Relaxed surfaces of YMg8Cu4 (I4/mmm)

Miller indices refer to the conventional cell with roughly a = 9.5 Å, c = 5.4 Å. A slab's termination, or an adsorbate's site, needn't be the most stable one. Unless it was free, the lattice is the bulk crystal's, which may come from another functional.

A (321) slab (20 Cu, 40 Mg and 5 Y atoms), relaxed in r2SCAN+rVV10 with the first 19 atoms held:
65
Lattice="7.1821 0 0 2.2471 14.0485 0 0 0 27.0411" pbc="T T F"
Mg 4.573 11.658 11.521
Mg 7.326 6.179 11.915
Cu 2.604 2.176 12.346
Cu 3.728 9.201 12.346
Mg 7.312 12.222 12.778
Mg 2.882 6.743 13.172
Mg 4.856 1.022 13.361
Cu 1.617 4.353 13.521
Y 5.208 4.353 13.521
Mg 8.299 9.044 13.461
Cu 2.741 11.377 13.521
Mg 4.365 13.71 13.58
Mg 5.56 7.684 13.68
Mg 0.352 1.962 13.869
Mg 5.352 10.531 14.263
Cu 7.812 6.529 14.695
Cu 8.936 13.553 14.695
Mg 3.091 2.526 15.126
Mg 8.09 11.095 15.52
Mg 4.533 3.536 8.154
Cu 0.302 0.369 8.313
Mg 8.861 11.901 8.324
Mg 3.749 6.351 8.581
Mg 0.944 4.659 8.716
Mg 4.892 0.366 8.756
Mg 4.596 12.912 8.82
Y 4.419 9.682 8.941
Cu 6.707 2.439 9.145
Mg 6.574 7.24 9.055
Cu 7.522 9.713 9.117
Mg 2.219 1.885 9.468
Cu 6.75 11.902 10.019
Cu 5.693 4.869 10.174
Mg 2.091 7.912 10.417
Mg 4.817 2.379 10.905
Mg 1.903 10.733 10.998
Mg 3.028 4.716 11.054
Cu 4.678 7.037 11.129
Y 2.289 14.046 11.053
Cu 3.506 0.008 11.167
Mg 6.32 9.293 11.344
Mg 7.569 3.32 11.388
Mg 2.868 5.4 15.686
Mg 6.366 13.458 15.699
Cu 5.739 1.627 15.896
Y 3.157 8.733 15.95
Cu 6.961 8.685 15.896
Mg 7.407 3.991 16.019
Mg 3.61 12.017 16.078
Mg 5.546 6.341 16.16
Mg 1.102 0.796 16.483
Cu 4.803 3.719 16.765
Cu 5.899 10.79 17.026
Mg 8.135 6.781 17.562
Cu 3.579 6.598 17.9
Mg 3.798 1.462 18.031
Cu 5.374 12.969 17.993
Mg 8.175 9.78 18.233
Y 8.264 13.045 18.174
Mg 2.441 4.134 18.339
Mg 5.455 8.431 18.265
Mg 6.813 2.253 18.536
Mg 5.624 5.112 18.839
Mg 3.786 11.099 18.848
Cu 1.317 0.086 18.905

A (211) slab (16 Cu, 32 Mg and 4 Y atoms), relaxed in r2SCAN+rVV10 with the first 19 atoms held:
52
Lattice="7.1821 0 0 -2.961 9.9763 0 0 0 27.8123" pbc="T T F"
Mg 4.856 2.405 11.405
Mg 0.352 3.2 12.12
Mg 3.091 4.573 12.227
Mg 2.104 7.823 12.311
Cu 2.604 1.839 12.834
Cu 4.715 6.827 12.834
Mg 0.144 5.83 13.357
Mg -0.843 9.08 13.441
Mg 4.856 0.478 13.549
Mg 0.352 1.272 14.263
Cu 1.617 3.678 14.488
Y 5.208 3.678 14.488
Cu 3.728 8.666 14.488
Mg 2.882 6.083 14.712
Mg -1.622 6.877 15.426
Mg 1.117 8.251 15.534
Mg 3.091 1.525 15.618
Cu 5.702 0.528 16.141
Cu 0.63 5.516 16.141
Mg 1.312 3.669 7.68
Y -0.705 6.287 8.036
Mg 3.639 8.614 7.952
Cu 2.336 6.161 8.13
Cu 0.25 1.26 8.591
Mg -0.697 9.504 8.651
Mg 4.865 1.002 8.845
Mg 4.135 4.155 8.907
Cu -0.579 3.324 9.52
Cu 1.488 8.125 9.5
Mg 2.196 2.154 10.138
Mg 3.876 6.763 10.196
Mg 1.13 5.365 10.28
Mg -0.647 7.6 10.984
Y 4.184 9.951 11.105
Cu 5.689 5.018 11.218
Cu 0.619 9.969 11.171
Mg -1.899 9.527 16.624
Mg 2.83 4.145 16.847
Mg 0.185 2.707 16.852
Mg 5.556 4.99 17.522
Cu 4.765 2.37 17.551
Cu -0.189 7.298 17.773
Y 3.151 7.32 17.809
Mg 0.887 9.849 18
Mg 6.568 0.442 19
Mg 0.988 5.068 19.057
Cu -1.401 8.961 19.113
Mg 2.319 2.091 19.151
Cu 3.593 4.692 19.224
Mg 5.677 3.217 19.891
Mg -1.824 6.511 20.082
Mg 0.94 7.986 20.191

A (100) slab (12 Cu, 24 Mg and 3 Y atoms), relaxed in r2SCAN+rVV10 with the first 13 atoms held:
39
Lattice="5.325 0 0 0 9.4334 0 0 0 27.9578" pbc="T T F"
Mg 2.662 4.717 12.367
Mg 2.662 0 12.913
Cu 1.331 2.358 13.233
Cu 3.994 2.358 13.233
Cu 1.331 7.075 13.233
Cu 3.994 7.075 13.233
Mg 0 4.717 13.552
Mg 0 0 14.099
Mg 2.662 1.492 15.591
Mg 0 2.678 15.591
Y 2.662 4.717 15.591
Mg 0 6.755 15.591
Mg 2.662 7.941 15.591
Mg 0 0 7.555
Mg 0 4.717 7.987
Mg 2.662 0 8.686
Cu 1.231 2.27 8.728
Cu 4.094 2.27 8.728
Cu 1.231 7.163 8.728
Cu 4.094 7.163 8.728
Mg 2.662 4.717 9.208
Y 0 0 10.699
Mg 2.662 2.038 10.899
Mg 0 3.252 10.926
Mg 0 6.182 10.926
Mg 2.662 7.396 10.899
Mg 0 0 17.038
Mg 0 4.717 17.623
Cu 1.362 2.347 17.946
Cu 3.963 2.347 17.946
Cu 1.362 7.087 17.946
Cu 3.963 7.087 17.946
Mg 2.662 0 18.251
Mg 2.662 4.717 19.01
Y 0 0 20.158
Mg 0 3.195 20.188
Mg 0 6.238 20.188
Mg 2.662 1.889 20.489
Mg 2.662 7.545 20.489

A (111) slab (20 Cu, 40 Mg and 5 Y atoms), relaxed in r2SCAN+rVV10 with the first 22 atoms held:
65
Lattice="10.8325 0 0 -2.6176 10.5115 0 0 0 25.0456" pbc="T T F"
Y 2.799 6.279 11.153
Mg 5.407 1.346 11.812
Mg 8.215 4.939 11.812
Mg 0.467 1.465 12.053
Mg 6.906 9.705 12.053
Cu 0.091 4.162 12.194
Cu 5.507 4.162 12.194
Cu -1.218 9.418 12.194
Cu 4.198 9.418 12.194
Mg -0.285 6.859 12.335
Mg 1.49 9.131 12.335
Mg 2.799 3.385 12.576
Mg 5.607 6.978 12.576
Y 8.215 2.046 13.234
Mg 2.799 0.706 13.892
Mg 8.206 7.625 13.892
Mg 1.49 5.472 14.133
Mg 3.265 7.744 14.133
Cu -1.218 5.185 14.274
Cu 4.198 5.185 14.274
Cu -2.527 10.441 14.274
Cu 2.889 10.441 14.274
Mg -0.061 2.927 7.591
Mg 5.36 9.863 7.591
Mg -1.327 7.504 7.808
Mg 0.613 9.986 7.808
Mg 2.263 4.774 8.083
Mg 4.129 7.162 8.083
Cu 8.403 1.899 8.224
Mg 5.672 1.596 8.253
Mg 8.037 4.622 8.253
Cu 2.356 1.977 8.35
Cu 6.866 7.748 8.35
Cu 1.473 7.314 8.604
Y -2.559 10.466 9.03
Mg -0.143 5.52 9.74
Mg 2.824 9.316 9.74
Mg 4.122 3.401 9.935
Mg 5.911 5.69 9.935
Cu 0.005 8.462 10.121
Cu 1.399 3.244 10.201
Cu 5.405 8.37 10.201
Mg 7.775 0.545 10.289
Mg 9.565 2.835 10.289
Cu 6.867 3.099 10.284
Mg 2.819 0.667 10.551
Mg 8.249 7.615 10.551
Mg 5.123 2.622 14.429
Mg 6.909 4.907 14.429
Mg 0.182 2.838 14.623
Mg 5.505 9.649 14.623
Y 0.102 8.386 15.304
Cu 9.484 1.054 15.81
Mg 2.74 3.403 15.962
Mg 5.575 7.03 15.962
Cu 4.142 0.835 16.176
Cu 8.406 6.291 16.176
Cu 2.988 6.131 16.266
Mg 6.84 1.232 16.401
Mg 8.673 3.576 16.401
Mg 1.433 0.79 16.587
Mg 7.795 8.93 16.587
Mg 0.268 5.445 16.77
Mg 2.996 8.936 16.77
Y 5.448 4.208 17.208

A (321) slab (20 Cu, 40 Mg and 5 Y atoms), relaxed in r2SCAN+rVV10 with the first 20 atoms held:
65
Lattice="7.1821 0 0 2.2471 14.0485 0 0 0 26.6099" pbc="T T F"
Mg 1.131 5.005 11.232
Mg 4.573 13.027 11.331
Mg 6.547 7.306 11.521
Mg 2.118 1.826 11.915
Cu 5.702 4.848 12.346
Cu 6.825 11.872 12.346
Mg 2.104 7.87 12.778
Mg 4.856 2.39 13.172
Mg 1.895 10.717 13.361
Y 0 0 13.521
Cu 3.591 0 13.521
Mg 3.091 4.691 13.461
Cu 4.715 7.024 13.521
Mg 6.339 9.357 13.58
Mg 7.534 3.331 13.68
Mg 4.573 11.658 13.869
Mg 7.326 6.179 14.263
Cu 2.604 2.176 14.695
Cu 3.728 9.201 14.695
Mg 7.312 12.222 15.126
Cu 3.832 4.321 8.175
Mg 3.67 7.473 8.173
Mg 8.742 13.331 8.164
Cu 4.52 10.042 8.28
Mg 5.579 2.153 8.471
Mg 2.876 0.323 8.672
Mg 1.933 10.091 8.708
Y 6.336 5.336 8.849
Mg 6.575 8.566 8.83
Cu 2.024 5.576 8.933
Mg 1.423 2.955 8.988
Cu 3.726 12.122 9.102
Mg 6.426 11.597 9.452
Cu 0.47 0.592 10.145
Cu 1.595 7.688 10.053
Mg 4.136 3.531 10.57
Mg 3.852 6.377 10.919
Mg 9.026 12.092 10.882
Mg 5.001 0.39 11.018
Y 4.247 9.673 11.012
Cu 6.7 2.698 11.116
Cu 7.708 9.733 11.16
Mg 2.87 6.745 15.508
Mg 4.848 1.061 15.679
Mg 8.325 9.1 15.697
Cu 1.754 4.335 15.88
Y 5.117 4.375 15.928
Cu 2.832 11.288 15.915
Mg 5.554 7.67 16.032
Mg 4.47 13.718 15.974
Mg 0.33 1.997 16.15
Mg 5.395 10.477 16.644
Cu 9.047 13.448 16.698
Cu 7.889 6.502 17.042
Mg 2.905 2.427 17.568
Cu 5.515 2.295 17.904
Cu 7.145 8.713 17.921
Mg 8.107 11.185 17.987
Y 3.052 8.693 18.105
Mg 7.452 4.07 18.234
Mg 2.935 5.442 18.224
Mg 6.668 13.832 18.304
Mg 3.761 12.133 18.432
Mg 5.748 6.571 18.696
Mg 0.333 0.83 18.85

A (112) slab (20 Cu, 40 Mg and 5 Y atoms), relaxed in r2SCAN+rVV10:
65
Lattice="7.1821 0 0 0 13.3408 0 0 0 27.6639" pbc="T T F"
Mg 5.572 8.04 7.595
Mg 5.554 4.52 8.066
Mg 6.73 1.532 8.279
Mg 6.467 11.559 8.285
Cu 0.512 9.151 8.679
Y 1.14 6.423 8.767
Cu 4.143 6.552 9.104
Mg 2.516 1.546 9.192
Mg 2.401 11.883 9.188
Cu 4.818 0.012 9.388
Mg 3.079 8.932 9.481
Mg 3.109 4.336 9.917
Cu 0.51 3.447 10.009
Cu 0.435 10.532 10.519
Mg 5.152 2.398 10.605
Mg 5.889 8.225 10.599
Mg 4.917 11.036 10.693
Mg 5.878 5.341 10.829
Y 0.07 0.021 11.133
Cu 3.502 0.103 11.407
Cu 3.644 6.754 11.497
Mg 1.353 8.234 11.76
Mg 1.337 5.332 11.903
Mg 2.093 2.367 12.116
Mg 2.216 11.197 12.252
Cu 6.688 3.45 12.616
Cu 6.643 9.994 12.668
Mg 4.079 4.458 13.009
Mg 4.069 9.021 12.99
Mg 4.85 1.52 13.347
Mg 4.867 12.011 13.373
Cu 2.604 0.125 13.832
Cu 2.604 6.795 13.832
Y 6.195 6.81 13.832
Mg 0.359 1.52 14.317
Mg 0.342 12.011 14.291
Mg 1.129 4.458 14.655
Mg 1.139 9.021 14.674
Cu 5.703 3.45 15.048
Cu 5.748 9.994 14.996
Mg 2.993 11.197 15.412
Mg 3.115 2.367 15.548
Mg 3.871 5.332 15.761
Mg 3.855 8.234 15.903
Cu 1.564 6.754 16.167
Cu 1.706 0.103 16.257
Y 5.139 0.021 16.531
Mg 6.512 5.341 16.834
Mg 0.291 11.036 16.971
Mg 0.056 2.398 17.059
Mg 6.501 8.225 17.065
Cu 4.773 10.532 17.145
Cu 4.698 3.447 17.655
Mg 2.099 4.336 17.747
Mg 2.129 8.932 18.182
Cu 0.39 0.012 18.276
Mg 2.692 1.546 18.472
Mg 2.807 11.883 18.476
Cu 1.065 6.552 18.56
Y 4.068 6.423 18.897
Cu 4.697 9.151 18.985
Mg 5.66 1.532 19.385
Mg 5.923 11.559 19.379
Mg 6.836 4.52 19.598
Mg 6.818 8.04 20.068

A (101) slab (12 Cu, 24 Mg and 3 Y atoms), relaxed in r2SCAN+rVV10 with the first 13 atoms held:
39
Lattice="7.1821 0 0 0.987 7.114 0 0 0 27.8951" pbc="T T F"
Mg 3.091 0.713 12.287
Cu 5.702 1.838 12.287
Mg 1.131 2.963 12.287
Cu 2.604 5.395 12.287
Y 6.195 5.395 12.287
Mg 3.869 3.37 13.604
Mg 0.144 0.125 13.872
Cu 4.715 0.978 14.606
Mg 6.547 2.998 14.606
Cu 1.617 4.535 14.606
Mg 3.869 6.073 14.606
Mg 2.104 1.832 15.339
Mg 6.547 5.701 15.608
Mg 4.927 2.298 7.62
Mg 2.954 4.564 7.62
Y 0.222 0.193 7.735
Cu 3.274 0.006 7.885
Cu 0.456 3.243 7.885
Mg 5.836 5.082 8.555
Mg 2.21 1.925 9.338
Mg 4.894 0.587 9.957
Cu 6.656 2.672 10.038
Mg 1.254 4.766 9.957
Cu 3.561 6.226 10.038
Mg 4.139 3.604 10.669
Mg 0.386 0.336 11.009
Cu 3.729 0.145 16.915
Mg 6.294 1.201 16.894
Cu 0.656 3.674 16.915
Mg 2.055 6.069 16.894
Y 4.231 3.684 17.04
Mg 1.9 1.654 18.216
Mg 6.471 5.635 18.473
Cu 6.655 2.848 18.93
Cu 3.736 6.201 18.93
Mg 4.523 1.178 19.461
Mg 1.788 4.318 19.461
Mg 0.306 0.267 20.041
Mg 4.777 4.16 20.27

A (211) slab (16 Cu, 32 Mg and 4 Y atoms), relaxed in r2SCAN+rVV10 with the first 20 atoms held:
52
Lattice="7.1821 0 0 -2.961 9.9763 0 0 0 28.4195" pbc="T T F"
Mg 0.144 5.83 12.087
Mg -0.843 9.08 12.171
Mg 4.856 0.478 12.279
Mg 0.352 1.272 12.993
Cu 1.617 3.678 13.217
Y 5.208 3.678 13.217
Cu 3.728 8.666 13.217
Mg 2.882 6.083 13.441
Mg -1.622 6.877 14.156
Mg 3.091 1.525 14.348
Mg 1.117 8.251 14.263
Cu 5.702 0.528 14.871
Cu 0.63 5.516 14.871
Mg -1.83 9.508 15.394
Mg 0.144 2.782 15.478
Mg 2.882 4.155 15.585
Mg 5.56 4.95 16.3
Cu 4.715 2.367 16.524
Cu -0.357 7.355 16.524
Y 3.234 7.355 16.524
Mg 4.926 0.894 7.681
Mg 4.654 4.104 7.795
Cu -0.404 2.685 8.5
Mg 2.204 2.221 8.649
Mg 0.885 5.153 8.586
Mg 3.754 6.788 8.836
Cu 1.854 8.548 8.775
Mg -0.564 7.596 9.535
Y 0.075 0.014 9.887
Cu 3.343 0.098 9.943
Cu 5.651 5.027 10.082
Mg 4.83 2.376 10.204
Mg 0.38 3.192 10.869
Mg 3.03 4.626 10.891
Mg 2.156 7.809 11.169
Cu 4.73 6.872 11.517
Cu 2.603 1.882 11.606
Mg 0.899 9.76 16.731
Mg 6.517 0.526 17.519
Mg 2.073 2.016 17.461
Mg 1.064 5.231 17.592
Cu 3.746 4.075 18.149
Cu -1.22 9.236 18.208
Mg -0.877 3.161 18.68
Mg -1.582 6.51 18.766
Mg 1.016 7.889 19.063
Cu 3.019 6.151 19.204
Cu 0.866 1.174 19.583
Y 3.926 1.161 19.735
Mg 3.835 8.702 19.83
Mg 1.703 3.683 20.11
Mg 4.523 4.513 20.701

A (110) slab (8 Cu, 16 Mg and 2 Y atoms), relaxed in r2SCAN+rVV10:
26
Lattice="5.325 0 0 2.6625 6.6704 0 0 0 28.6408" pbc="T T F"
Cu 4.761 0 8.437
Mg 5.263 2.487 8.816
Mg 2.6 4.183 8.816
Mg 2.597 1.387 9.457
Mg 5.259 5.283 9.457
Y 5.26 0 11.029
Cu 6.591 3.318 11.045
Cu 3.929 3.353 11.045
Mg 2.599 1.438 12.408
Mg 5.262 5.232 12.408
Mg 5.26 2.268 13.285
Mg 2.597 4.402 13.285
Cu 1.268 0 14.322
Cu 3.93 0 14.319
Mg 2.597 2.268 15.356
Mg 5.26 4.402 15.356
Mg 5.262 1.438 16.233
Mg 2.599 5.232 16.233
Y 2.597 0 17.612
Cu 3.929 3.318 17.596
Cu 6.591 3.353 17.596
Mg 5.259 1.387 19.184
Mg 2.597 5.283 19.184
Mg 2.6 2.487 19.824
Mg 5.263 4.183 19.824
Cu 2.099 0 20.204

A (301) slab (16 Cu, 32 Mg and 4 Y atoms), relaxed in r2SCAN+rVV10 with the first 22 atoms held:
52
Lattice="9.4334 0 0 4.7167 9.2761 0 0 0 26.1305" pbc="T T F"
Mg 4.717 8.02 11.31
Mg 9.433 1.64 11.643
Cu 2.358 0.053 11.711
Cu 7.075 0.053 11.711
Y 4.717 4.691 11.711
Mg 7.941 4.691 11.711
Mg 10.926 4.691 11.711
Mg 9.433 7.742 11.78
Mg 4.717 1.362 12.113
Cu 2.358 2.345 13.065
Cu 7.075 2.345 13.065
Mg 6.755 6.984 13.065
Mg 12.111 6.984 13.065
Mg 9.433 3.329 14.017
Y 0 0 14.419
Mg 3.224 0 14.419
Mg 6.209 0 14.419
Cu 2.358 4.638 14.419
Cu 7.075 4.638 14.419
Mg 9.433 6.225 14.35
Mg 4.717 3.051 14.488
Mg 4.717 5.947 14.821
Cu 6.972 2.348 8.066
Mg 4.667 3.488 8.456
Mg 9.449 3.169 8.903
Mg 4.798 6.469 8.856
Mg 8.181 0.127 8.969
Y 5.034 0.138 9.109
Mg 6.467 9.143 9.052
Cu 7.002 4.727 9.218
Mg 9.436 6.102 9.21
Cu 2.626 4.961 9.442
Mg 2.678 2.366 10.261
Cu 11.711 7.238 10.258
Cu 7.106 6.952 10.377
Mg 6.793 2.395 10.482
Mg 2.027 2.304 15.691
Cu 11.762 6.769 15.791
Cu 7.097 6.962 15.765
Mg 7.417 2.294 15.864
Mg 9.487 8.006 16.638
Cu 12.065 9.037 16.745
Cu 7.006 9.231 16.98
Y 9.615 4.625 17.118
Mg 6.333 4.694 17.108
Mg 3.363 4.56 17.193
Mg 4.743 1.543 17.32
Mg 4.808 7.477 17.302
Mg 9.374 1.139 17.755
Cu 2.242 2.285 18.116
Mg 7.648 7.106 18.546
Mg 11.419 7.108 18.52

A (310) slab (16 Cu, 32 Mg and 4 Y atoms), relaxed in r2SCAN+rVV10 with the first 21 atoms held:
52
Lattice="5.325 0 0 2.6625 14.9155 0 0 0 27.2029" pbc="T T F"
Mg 2.662 2.907 11.547
Mg 2.662 11.288 11.518
Mg 5.325 4.032 11.922
Mg 5.325 1.02 12.491
Y 2.662 5.966 12.567
Mg 5.325 10.913 12.643
Cu 3.994 13.424 12.567
Cu 6.656 13.424 12.567
Mg 5.325 7.9 13.212
Mg 2.662 0.645 13.616
Mg 2.662 9.025 13.587
Cu 1.331 2.983 14.059
Cu 3.994 2.983 14.059
Mg 5.325 5.322 14.501
Mg 2.662 11.857 14.531
Mg 5.325 12.981 14.906
Mg 5.325 9.969 15.474
Y 0 0 15.55
Mg 2.662 4.947 15.626
Cu 1.331 7.458 15.55
Cu 3.994 7.458 15.55
Mg 2.662 12.942 7.455
Mg 2.662 2.554 8.336
Cu 1.436 0.042 8.398
Cu 3.889 0.042 8.398
Mg 5.325 8.921 8.727
Mg 2.662 10.16 8.82
Mg 2.662 7.048 9.387
Mg 5.325 2.127 9.524
Y 5.325 12.127 9.5
Cu 1.439 4.552 9.819
Cu 3.886 4.552 9.819
Mg 2.662 13.894 10.288
Mg 5.325 6.631 10.584
Mg 2.662 0.136 10.726
Cu 3.959 8.949 11.082
Cu 6.691 8.949 11.082
Mg 2.662 1.915 16.082
Mg 5.325 3.101 16.54
Mg 2.662 9.531 16.608
Cu 3.984 11.826 17.051
Cu 6.666 11.826 17.051
Mg 5.325 5.889 17.487
Mg 5.325 14.158 17.493
Cu 1.218 1.284 18.105
Cu 4.107 1.284 18.105
Mg 2.662 7.003 18.114
Y 5.325 8.979 18.414
Mg 2.662 3.681 18.473
Mg 2.662 13.716 18.668
Mg 2.662 10.646 19.338
Mg 5.325 12.002 19.476

A (411) slab (20 Cu, 40 Mg and 5 Y atoms), relaxed in r2SCAN+rVV10 with the first 22 atoms held:
65
Lattice="10.4064 0 0 0.1885 10.8309 0 0 0 25.2138" pbc="T T F"
Cu 9.479 4.034 10.803
Cu 9.573 9.449 10.803
Mg 9.671 6.739 11.088
Mg 7.09 8.093 11.082
Mg 3.694 8.161 11.136
Mg 3.352 2.274 11.257
Y 2.232 5.378 11.854
Cu 7.435 5.378 11.854
Cu 7.53 10.794 11.854
Mg 1.112 8.482 12.451
Mg 0.771 2.595 12.573
Mg 7.781 2.664 12.626
Mg 5.2 4.018 12.62
Cu 5.297 1.307 12.905
Cu 5.392 6.723 12.905
Mg 9.824 0.019 13.238
Mg 5.584 9.428 13.19
Mg 3.003 10.782 13.184
Mg 9.671 4.963 13.36
Cu 3.254 2.652 13.956
Cu 3.348 8.067 13.956
Y 8.551 8.067 13.956
Y 0.435 0.576 7.761
Cu 4.958 -0.001 8.091
Cu 5.276 5.285 8.076
Mg 9.143 3.188 8.222
Mg 2.958 9.197 8.236
Mg 5.693 8.057 8.286
Mg 9.691 8.301 8.39
Mg 3.177 3.763 8.604
Mg 7.715 10.524 8.759
Cu 3.012 1.115 8.893
Mg 0.692 5.398 8.901
Mg 7.798 5.675 9.019
Cu 3.223 6.536 8.972
Y 6.205 2.709 9.61
Cu 1.03 2.636 9.738
Cu 1.35 7.858 9.896
Mg 9.228 1.312 10.5
Mg 5.207 5.764 10.458
Mg 1.617 10.675 10.577
Mg 5.153 10.71 10.572
Mg 7.221 0.33 14.502
Mg 7.035 5.283 14.594
Mg 1.134 6.734 14.667
Cu 1.321 4.038 14.794
Mg 3.735 5.341 14.799
Cu 1.337 9.44 15.008
Mg 1.353 1.335 15.265
Mg 5.749 2.742 15.372
Mg 9.284 2.728 15.418
Mg 5.565 7.744 15.501
Cu 9.518 5.491 15.87
Cu 9.665 10.658 15.918
Y 4.443 10.783 16.003
Cu 7.677 6.773 16.692
Cu 7.542 1.314 16.792
Mg 3.171 2.965 16.847
Mg 2.892 7.901 16.796
Mg 10.122 7.993 16.921
Mg 7.521 9.469 17
Mg 1.265 5.194 17.247
Mg 7.841 4.159 17.491
Mg 5.175 5.542 17.464
Mg 1.393 10.531 17.567
